Relaxed structures from a DFT study of randomly placed Ni vacancies in Ni2Si (Pnma); 3.1 per 100 lattice sites, or 5% of the Ni sites

They can include metastable forms, forms that only their symmetry keeps from distorting, and reference structures, such as a clean host or a free molecule. Many lattices were held, and may come from another functional. Learned potentials proposed many of the starting structures, and made any amorphous part.

A periodic cell (122 Ni and 64 Si atoms), relaxed in PBEsol with the lattice free:
186
Lattice="-9.753 -3.69 -7.0141 -9.7387 3.6916 6.9932 -0.0084 11.0653 -6.9999" pbc="T T T"
Ni -9.552 6.444 -12.561
Si -13.208 8.307 -11.286
Si -8.329 8.302 -11.279
Ni -10.61 8.298 -10.952
Ni -10.62 4.625 -10.935
Ni -8.945 2.75 -10.135
Ni -8.932 6.451 -10.089
Si -6.332 6.448 -9.713
Si -11.208 6.468 -9.715
Ni -12.423 4.602 -9.05
Ni -7.552 4.579 -9.068
Ni -12.418 8.316 -9.046
Ni -7.529 8.316 -9.042
Ni -9.931 0.901 -8.503
Ni -9.98 4.6 -8.489
Ni -14.861 8.307 -8.454
Ni -9.969 8.316 -8.473
Ni -5.091 8.31 -8.453
Si -8.738 2.747 -7.839
Si -13.627 6.463 -7.801
Si -8.76 6.453 -7.808
Si -3.903 6.453 -7.784
Si -13.625 10.154 -7.799
Si -8.683 10.165 -7.829
Si -3.908 10.212 -7.787
Ni -11.368 2.747 -7.455
Ni -6.487 2.771 -7.423
Ni -11.352 6.452 -7.431
Ni -6.488 6.455 -7.423
Ni -6.421 10.145 -7.425
Ni -1.594 10.134 -7.401
Ni -16.265 10.16 -7.443
Ni -11.351 10.166 -7.446
Ni -8.133 0.895 -6.656
Ni -13.049 0.905 -6.601
Ni -13.024 4.613 -6.584
Ni -8.167 4.604 -6.595
Ni -17.949 8.315 -6.625
Ni -13.016 8.303 -6.583
Ni -8.15 8.29 -6.585
Ni -3.257 8.302 -6.586
Si -10.684 -2.771 -6.273
Si -10.763 0.917 -6.237
Si -5.885 0.918 -6.216
Si -15.669 4.632 -6.233
Si -10.75 4.596 -6.227
Si -5.885 4.614 -6.211
Si -15.684 8.304 -6.213
Si -10.748 8.312 -6.227
Si -5.875 8.281 -6.191
Ni -9.526 -0.928 -5.575
Ni -9.526 2.745 -5.576
Ni -14.423 6.469 -5.558
Ni -9.514 10.167 -5.584
Ni -14.402 2.783 -5.545
Ni -4.651 2.765 -5.537
Ni -4.638 6.447 -5.532
Ni -9.541 6.455 -5.548
Ni -14.413 10.132 -5.55
Ni -4.645 10.133 -5.55
Ni -11.965 -0.897 -4.957
Ni -11.96 2.765 -4.96
Ni -2.151 6.445 -5.009
Ni -16.902 6.454 -4.98
Ni -11.979 6.459 -4.961
Ni -16.846 10.142 -4.965
Ni -11.97 10.15 -4.979
Ni -7.084 10.12 -4.98
Ni -2.234 10.142 -4.951
Ni -7.083 -0.9 -4.946
Ni -7.09 2.757 -4.949
Ni -7.093 6.433 -4.943
Si -13.218 0.936 -4.306
Si -8.279 0.921 -4.314
Si -13.176 4.61 -4.287
Si -8.283 4.603 -4.281
Si -3.397 4.604 -4.276
Si -18.108 8.295 -4.341
Si -13.219 8.297 -4.3
Si -8.32 8.292 -4.301
Si -3.437 8.278 -4.297
Si -13.195 11.999 -4.297
Si -8.294 11.981 -4.335
Ni -15.454 4.616 -3.971
Ni -10.544 0.924 -3.946
Ni -15.5 0.957 -3.915
Ni -5.694 0.952 -3.886
Ni -10.567 4.619 -3.936
Ni -5.687 4.587 -3.943
Ni -15.487 8.271 -3.923
Ni -10.586 8.299 -3.939
Ni -5.711 8.263 -3.901
Ni -15.472 12.01 -3.912
Ni -10.571 12 -3.946
Ni -5.737 11.995 -3.916
Ni -13.813 -0.904 -3.081
Ni -8.887 -0.896 -3.098
Ni -4.072 -0.914 -3.051
Ni -13.834 2.774 -3.074
Ni -8.861 2.759 -3.115
Ni -4.101 2.766 -3.054
Ni -13.831 6.445 -3.078
Ni -8.892 6.431 -3.088
Ni -4.056 6.437 -3.073
Ni -13.801 10.148 -3.084
Ni -8.903 10.144 -3.095
Ni -4.052 10.138 -3.076
Si -11.155 -0.909 -2.723
Si -6.363 -0.841 -2.688
Si -1.413 2.739 -2.684
Si -16.162 2.849 -2.706
Si -11.138 2.771 -2.722
Si -6.444 2.792 -2.68
Si -16.149 6.374 -2.722
Si -11.166 6.448 -2.708
Si -6.374 6.354 -2.69
Si -1.449 6.441 -2.732
Si -11.18 10.149 -2.744
Si -6.324 10.135 -2.712
Ni -12.395 0.935 -2.064
Ni -12.411 8.291 -2.064
Ni -7.525 8.265 -2.054
Ni -12.404 11.994 -2.061
Ni -7.538 11.995 -2.056
Ni -17.353 0.94 -2.017
Ni -2.665 0.923 -1.982
Ni -12.41 4.61 -2.032
Ni -2.666 4.589 -2.025
Ni -14.853 0.927 -1.474
Ni -9.9 0.949 -1.486
Ni -14.924 4.61 -1.513
Ni -9.902 4.587 -1.489
Ni -5.152 4.598 -1.501
Ni -14.844 8.299 -1.468
Ni -9.967 8.306 -1.47
Ni -9.97 12.005 -1.465
Ni -5.099 8.316 -1.443
Si -8.581 2.767 -0.881
Si -18.551 2.691 -0.835
Si -3.914 2.693 -0.796
Si -13.64 2.787 -0.797
Si -13.617 6.443 -0.801
Si -8.724 6.444 -0.815
Si -3.897 6.443 -0.789
Si -8.797 10.156 -0.785
Si -8.827 13.924 -0.824
Ni -11.36 2.775 -0.451
Ni -11.373 10.147 -0.473
Ni -16.238 2.748 -0.424
Ni -6.365 2.742 -0.413
Ni -1.587 2.757 -0.422
Ni -11.333 6.465 -0.42
Ni -6.462 6.459 -0.417
Ni -6.531 10.156 -0.425
Ni -17.87 0.92 0.442
Ni -13.022 0.936 0.412
Ni -8.054 0.93 0.354
Ni -13.014 4.614 0.441
Ni -8.11 4.618 0.379
Ni -12.99 8.295 0.419
Ni -8.205 8.319 0.402
Ni -3.206 0.922 0.458
Si -15.594 0.917 0.794
Si -10.733 0.938 0.755
Si -5.8 0.903 0.774
Si -10.723 4.608 0.766
Si -5.852 4.623 0.795
Si -10.674 8.376 0.793
Si -10.689 11.912 0.795
Ni -9.494 2.764 1.396
Ni -14.389 2.776 1.477
Ni -4.635 2.751 1.461
Ni -9.533 6.459 1.452
Ni -11.941 2.776 2.031
Ni -7.079 2.785 2.008
Ni -11.954 6.435 2.046
Ni -7.101 6.486 2.032
Si -8.304 4.619 2.696
Si -8.321 8.317 2.693
Si -13.165 4.615 2.755
Ni -10.561 4.605 3.1
Ni -10.584 8.277 3.079
Ni -8.907 2.762 3.89
Ni -8.874 6.481 3.9
Si -11.168 2.782 4.312
Si -6.336 2.791 4.288

A periodic cell (122 Ni and 64 Si atoms), relaxed in PBEsol with the lattice free:
186
Lattice="4.8775 -11.0743 -0.0186 9.7413 7.3769 -0.0396 -0.0561 -0.0011 13.9622" pbc="T T T"
Ni 6.449 -6.474 0.41
Ni 1.583 -2.766 0.42
Ni 6.505 -2.775 0.433
Ni 11.235 -2.741 0.411
Ni 1.579 0.931 0.429
Ni 6.486 0.925 0.397
Ni 11.304 0.897 0.355
Ni 6.445 4.619 0.382
Si 13.534 -2.771 0.75
Si 3.839 -6.473 0.774
Si 8.735 -6.454 0.768
Si 3.862 -2.77 0.791
Si 8.798 0.843 0.768
Si 3.853 0.927 0.788
Si 8.721 4.607 0.758
Si 8.803 -2.697 0.867
Ni 5.084 -4.62 1.449
Ni 5.084 -0.914 1.445
Ni 9.949 2.741 1.412
Ni 5.084 2.772 1.435
Ni 9.932 6.462 1.417
Ni 5.065 -8.318 1.456
Ni 9.936 -4.587 1.462
Ni 7.527 -8.296 2.019
Ni 2.647 -4.608 2.028
Ni 7.518 -4.622 2.021
Ni 12.372 -4.59 1.994
Ni 7.576 -0.953 1.952
Ni 12.324 -0.959 1.993
Ni 2.642 -0.919 2.043
Ni 7.521 2.764 2.003
Si 11.152 0.918 2.63
Si 6.319 -6.462 2.708
Si 1.423 -2.768 2.704
Si 6.332 -2.775 2.701
Si 10.974 -2.771 2.693
Si 1.435 0.936 2.719
Si 6.324 0.908 2.679
Si 6.308 4.602 2.675
Ni 4.042 -6.463 3.046
Ni 13.803 -2.767 3.022
Ni 8.891 0.892 3.041
Ni 8.899 4.605 3.041
Ni 8.909 -6.441 3.066
Ni 4.06 -2.765 3.072
Ni 4.047 0.925 3.074
Ni 5.744 -8.285 3.946
Ni 10.626 -4.655 3.895
Ni 5.748 -4.625 3.935
Ni 0.835 -0.922 3.922
Ni 5.733 -0.937 3.892
Ni 10.588 -0.892 3.85
Ni 5.727 2.755 3.899
Ni 10.572 2.762 3.872
Si 8.342 -1.049 4.133
Si 13.179 -4.615 4.224
Si 8.356 -4.535 4.187
Si 13.193 -0.92 4.215
Si 8.324 -8.289 4.263
Si 3.467 -4.61 4.268
Si 3.464 -0.925 4.292
Si 8.301 2.747 4.259
Ni 7.091 -2.779 4.937
Ni 11.977 -2.759 4.873
Ni 7.121 0.863 4.921
Ni 11.98 0.944 4.901
Ni 7.109 4.583 4.948
Ni 7.099 -6.434 5.046
Ni 2.236 -2.767 4.953
Ni 2.241 0.919 4.955
Ni 9.541 -2.766 5.332
Ni 4.682 -10.1 5.534
Ni 9.542 -6.48 5.527
Ni 4.662 -6.448 5.524
Ni 4.69 -2.807 5.542
Ni 4.689 0.903 5.528
Ni 9.543 0.91 5.478
Ni 9.528 4.619 5.504
Si 10.702 -4.616 6.18
Si 5.907 -0.956 6.19
Si 1.003 -0.896 6.205
Si 10.699 -0.934 6.158
Si 5.862 2.745 6.21
Si 10.737 2.769 6.156
Si 5.933 -8.185 6.28
Si 5.967 -4.718 6.285
Ni 8.186 -8.313 6.528
Ni 8.236 -4.554 6.502
Ni 12.986 -4.604 6.496
Ni 8.202 -0.992 6.475
Ni 12.97 -0.915 6.496
Ni 8.137 2.718 6.543
Ni 3.266 -4.609 6.552
Ni 3.279 -0.904 6.571
Ni 11.262 -2.77 7.322
Ni 11.291 0.903 7.349
Ni 1.578 -2.761 7.409
Ni 6.537 -2.794 7.4
Ni 6.482 0.903 7.378
Ni 1.616 0.956 7.408
Ni 6.399 4.607 7.369
Si 3.823 -6.463 7.746
Si 8.746 -6.436 7.731
Si 13.539 -2.763 7.713
Si 8.792 0.816 7.732
Si 8.666 4.607 7.72
Si 3.847 -2.766 7.765
Si 8.904 -2.768 7.774
Si 3.935 0.989 7.783
Ni 5.049 -8.3 8.408
Ni 5.062 -4.628 8.408
Ni 5.072 -0.923 8.419
Ni 9.907 2.749 8.391
Ni 9.907 6.469 8.382
Ni 7.527 -8.32 8.924
Ni 7.531 -4.624 8.899
Ni 12.28 -4.622 8.935
Ni 7.56 -0.921 8.912
Ni 12.303 -0.935 8.948
Ni 2.612 -4.614 9.015
Ni 2.61 -0.934 9.016
Ni 7.409 2.794 8.963
Si 6.304 -6.466 9.515
Si 11.033 -2.774 9.567
Si 6.254 0.918 9.635
Si 11.086 0.911 9.607
Si 6.121 4.617 9.585
Si 1.365 -2.774 9.678
Si 6.308 -2.767 9.658
Si 1.38 0.922 9.673
Ni 4.035 -6.471 10.011
Ni 8.776 -6.46 10.002
Ni 4.024 -2.768 10.047
Ni 8.812 -2.771 10.044
Ni 13.715 -2.781 9.987
Ni 8.82 0.948 10.01
Ni 8.834 4.617 9.993
Ni 3.985 0.896 10.05
Ni 5.684 -8.292 10.835
Ni 5.705 -4.635 10.831
Ni 10.466 -4.614 10.792
Ni 10.488 -0.928 10.787
Ni 5.595 2.767 10.808
Ni 10.502 2.757 10.846
Ni 0.756 -0.929 10.887
Ni 5.678 -0.926 10.87
Si 8.218 -8.322 11.214
Si 3.421 -4.625 11.242
Si 8.21 -4.621 11.239
Si 13.089 -4.618 11.183
Si 8.223 -0.904 11.203
Si 13.128 -0.934 11.19
Si 8.221 2.787 11.217
Si 3.392 -0.941 11.268
Ni 11.905 0.914 11.847
Ni 7.014 -6.468 11.921
Ni 2.165 -2.782 11.917
Ni 7.024 -2.767 11.933
Ni 11.869 -2.778 11.864
Ni 2.144 0.903 11.929
Ni 7.013 0.942 11.9
Ni 6.988 4.616 11.86
Ni 9.451 -6.463 12.449
Ni 4.572 -10.147 12.5
Ni 4.588 -6.466 12.49
Ni 4.608 -2.78 12.513
Ni 9.454 -2.763 12.471
Ni 4.59 0.92 12.497
Ni 9.461 0.909 12.463
Ni 9.445 4.605 12.461
Si 5.802 -8.313 13.141
Si 5.84 -4.622 13.148
Si 10.657 -4.609 13.119
Si 10.641 -0.929 13.11
Si 5.812 2.768 13.127
Si 10.682 2.764 13.123
Si 0.926 -0.921 13.17
Si 5.812 -0.928 13.17
Ni 8.08 -8.304 13.513
Ni 3.211 -4.614 13.528
Ni 12.925 -4.626 13.482
Ni 3.201 -0.925 13.543
Ni 8.095 -0.941 13.496
Ni 12.898 -0.935 13.489
Ni 8.083 2.743 13.514
Ni 8.115 -4.59 13.551

A periodic cell (122 Ni and 64 Si atoms), relaxed in PBEsol with the lattice free:
186
Lattice="-9.7683 -7.3839 -0.0162 -9.7656 7.3804 -0.0158 -0.0229 -0.0003 -13.9495" pbc="T T T"
Ni -13.063 -2.771 -13.555
Ni -17.907 0.913 -13.621
Ni -13.079 0.935 -13.573
Ni -8.195 0.939 -13.572
Ni -8.204 4.597 -13.563
Ni -8.163 -2.771 -13.512
Ni -3.291 0.909 -13.536
Ni -13.092 4.599 -13.532
Si -10.79 -6.471 -13.195
Si -15.693 -2.782 -13.184
Si -10.792 -2.771 -13.174
Si -15.66 0.934 -13.214
Si -10.803 0.933 -13.183
Si -5.927 0.908 -13.189
Si -10.808 4.605 -13.174
Si -5.901 -2.765 -13.047
Ni -9.563 -4.636 -12.527
Ni -14.453 -0.922 -12.522
Ni -9.575 -0.91 -12.52
Ni -4.694 -0.935 -12.475
Ni -14.454 2.779 -12.489
Ni -9.569 2.767 -12.527
Ni -4.691 2.754 -12.515
Ni -9.565 6.458 -12.529
Ni -7.126 -4.611 -11.954
Ni -16.894 -0.923 -11.961
Ni -12.008 -4.612 -11.925
Ni -2.252 -0.96 -11.904
Ni -12.01 -0.927 -11.925
Ni -7.13 -0.927 -11.947
Ni -12.009 2.795 -11.924
Ni -7.129 2.759 -11.942
Si -13.251 -2.77 -11.275
Si -18.107 0.92 -11.305
Si -13.224 0.919 -11.281
Si -8.346 0.924 -11.272
Si -3.465 0.921 -11.261
Si -8.333 4.606 -11.267
Si -8.326 -2.768 -11.245
Si -13.405 4.612 -11.235
Ni -10.608 -6.466 -10.908
Ni -15.522 -2.766 -10.898
Ni -10.602 -2.769 -10.896
Ni -15.504 0.939 -10.91
Ni -10.617 0.932 -10.892
Ni -5.748 0.896 -10.893
Ni -10.587 4.607 -10.882
Ni -8.931 -4.614 -10.061
Ni -13.838 -0.92 -10.056
Ni -8.934 -0.922 -10.054
Ni -4.047 -0.896 -10.025
Ni -13.784 2.738 -10.045
Ni -8.935 2.759 -10.038
Ni -4.073 2.765 -10.047
Ni -8.909 6.464 -10.05
Si -6.292 -4.506 -9.792
Si -6.309 -1.021 -9.757
Si -11.193 -4.617 -9.675
Si -16.112 -0.91 -9.682
Si -11.199 -0.924 -9.682
Si -1.429 -0.927 -9.68
Si -11.218 2.775 -9.659
Si -6.345 2.753 -9.69
Ni -12.434 -2.775 -9.032
Ni -7.573 -2.765 -9.003
Ni -12.421 0.9 -9.01
Ni -7.533 0.879 -9.003
Ni -2.654 0.939 -9.013
Ni -17.294 0.971 -9.044
Ni -12.455 4.625 -9.022
Ni -7.555 4.605 -8.996
Ni -5.137 -2.774 -8.577
Ni -9.981 -6.483 -8.432
Ni -14.878 -2.761 -8.433
Ni -9.989 -2.769 -8.424
Ni -14.866 0.925 -8.439
Ni -9.989 0.94 -8.418
Ni -5.096 0.919 -8.435
Ni -10.006 4.617 -8.396
Si -8.767 -4.613 -7.764
Si -13.648 -0.92 -7.773
Si -8.739 -0.922 -7.754
Si -13.716 2.789 -7.753
Si -3.868 2.762 -7.766
Si -3.934 -0.95 -7.74
Si -8.783 2.777 -7.741
Si -8.798 6.451 -7.737
Ni -6.471 -4.57 -7.457
Ni -11.37 -4.647 -7.387
Ni -6.451 -0.979 -7.396
Ni -16.304 -0.908 -7.397
Ni -11.378 -0.924 -7.405
Ni -1.658 -0.929 -7.416
Ni -11.436 2.8 -7.368
Ni -6.497 2.761 -7.414
Ni -13.064 -2.769 -6.567
Ni -17.966 0.909 -6.585
Ni -3.278 0.902 -6.554
Ni -13.1 0.951 -6.564
Ni -8.126 -2.777 -6.525
Ni -8.21 0.949 -6.528
Ni -13.135 4.585 -6.515
Ni -8.252 4.618 -6.509
Si -10.729 -6.544 -6.185
Si -15.721 -2.762 -6.2
Si -10.794 -2.783 -6.197
Si -10.819 0.949 -6.199
Si -5.919 0.902 -6.203
Si -15.653 0.995 -6.229
Si -10.784 4.669 -6.169
Si -5.824 -2.85 -6.094
Ni -9.568 -4.636 -5.524
Ni -4.714 -0.968 -5.472
Ni -14.479 -0.903 -5.545
Ni -9.587 -0.924 -5.539
Ni -4.689 2.759 -5.537
Ni -9.574 2.783 -5.384
Ni -7.061 -4.6 -5
Ni -16.966 -0.951 -4.967
Ni -12.035 -0.953 -4.959
Ni -7.161 -0.873 -4.96
Ni -2.212 -0.91 -4.979
Ni -7.119 2.764 -4.966
Ni -12.013 -4.591 -4.927
Ni -12.071 2.778 -4.92
Si -13.295 -2.764 -4.295
Si -8.297 -2.762 -4.269
Si -18.069 0.913 -4.3
Si -13.244 0.91 -4.297
Si -3.446 0.934 -4.282
Si -8.384 1.032 -4.189
Si -8.4 4.509 -4.193
Si -13.37 4.614 -4.247
Ni -15.521 0.937 -3.972
Ni -10.578 -6.45 -3.925
Ni -10.574 -2.764 -3.931
Ni -15.552 -2.741 -3.914
Ni -10.644 0.891 -3.944
Ni -5.73 0.899 -3.914
Ni -10.663 4.623 -3.929
Ni -8.847 -4.63 -3.095
Ni -13.88 -0.918 -3.074
Ni -8.918 -0.912 -3.089
Ni -3.997 -0.885 -3.056
Ni -13.868 2.732 -3.119
Ni -4.085 2.765 -3.068
Ni -8.947 6.451 -3.129
Si -6.348 -4.578 -2.772
Si -6.276 -1.039 -2.816
Si -11.133 -4.604 -2.712
Si -11.196 -0.934 -2.718
Si -1.444 -0.913 -2.718
Si -16.201 -0.833 -2.73
Si -11.031 2.754 -2.749
Si -6.36 2.76 -2.738
Ni -12.422 -2.775 -2.079
Ni -12.41 0.924 -2.066
Ni -12.43 4.57 -2.065
Ni -7.549 -2.773 -2.022
Ni -7.501 0.876 -2.044
Ni -2.627 0.959 -2.027
Ni -7.544 4.624 -2.045
Ni -5.111 -2.772 -1.643
Ni -9.918 -6.459 -1.494
Ni -14.86 -2.784 -1.476
Ni -9.969 -2.763 -1.46
Ni -14.914 0.929 -1.545
Ni -9.954 0.924 -1.503
Ni -5.074 0.92 -1.463
Ni -9.976 4.603 -1.503
Si -8.747 2.767 -0.939
Si -8.698 -4.617 -0.818
Si -3.886 -0.95 -0.787
Si -13.653 -0.915 -0.816
Si -8.713 -0.929 -0.803
Si -13.659 2.777 -0.837
Si -3.855 2.765 -0.797
Si -8.723 6.458 -0.844
Ni -6.417 -0.976 -0.457
Ni -16.23 -0.929 -0.458
Ni -11.365 2.765 -0.475
Ni -6.501 2.763 -0.462
Ni -11.351 -4.62 -0.443
Ni -6.416 -4.561 -0.447
Ni -11.379 -0.919 -0.439
Ni -1.605 -0.927 -0.432
